Relaxed crystal structures

Ti5B6 (Cmmm), relaxed in PBEsol:
{"group": "Cmmm", "cell": {"a": 3.024, "b": 22.079, "c": 3.237}, "sites": [["Ti", "2a", 0, 0, 0], ["Ti", "4i", 0, 0.3855, 0], ["Ti", "4j", 0, 0.1948, 0.5], ["B", "4i", 0, 0.2723, 0], ["B", "4j", 0, 0.0818, 0.5], ["B", "4j", 0, 0.4602, 0.5]]}

V5B6 (Cmmm), relaxed in r2SCAN:
{"group": "Cmmm", "cell": {"a": 2.995, "b": 21.194, "c": 2.988}, "sites": [["V", "2a", 0, 0, 0], ["V", "4j", 0, 0.1168, 0.5], ["V", "4i", 0, 0.306, 0], ["B", "4j", 0, 0.2264, 0.5], ["B", "4i", 0, 0.4152, 0], ["B", "4j", 0, 0.4592, 0.5]]}

V5B6 (I41/amd), relaxed in r2SCAN:
{"group": "I4_1/amd", "origin": 1, "cell": {"a": 2.995, "c": 42.294}, "sites": [["V", "4a", 0, 0, 0], ["V", "8e", 0, 0, 0.1918], ["V", "8e", 0, 0, 0.3472], ["B", "8e", 0, 0, 0.137], ["B", "8e", 0, 0, 0.2925], ["B", "8e", 0, 0, 0.4796]]}

Cr5B6 (Cmmm), relaxed in r2SCAN:
{"group": "Cmmm", "cell": {"a": 2.924, "b": 20.716, "c": 2.948}, "sites": [["Cr", "2a", 0, 0, 0], ["Cr", "4i", 0, 0.3839, 0], ["Cr", "4j", 0, 0.1956, 0.5], ["B", "4i", 0, 0.2745, 0], ["B", "4j", 0, 0.0874, 0.5], ["B", "4j", 0, 0.4588, 0.5]]}

V5B6 (Pmma), relaxed in r2SCAN:
{"group": "Pmma", "cell": {"a": 2.963, "b": 3.028, "c": 21.164}, "sites": [["V", "2f", 0.25, 0.5, 0.9387], ["V", "2f", 0.25, 0.5, 0.1776], ["V", "2e", 0.25, 0, 0.7447], ["V", "2e", 0.25, 0, 0.3667], ["V", "2f", 0.25, 0.5, 0.5558], ["B", "2e", 0.25, 0, 0.0204], ["B", "2e", 0.25, 0, 0.102], ["B", "2e", 0.25, 0, 0.8537], ["B", "2f", 0.25, 0.5, 0.2872], ["B", "2f", 0.25, 0.5, 0.6651], ["B", "2e", 0.25, 0, 0.4762]]}
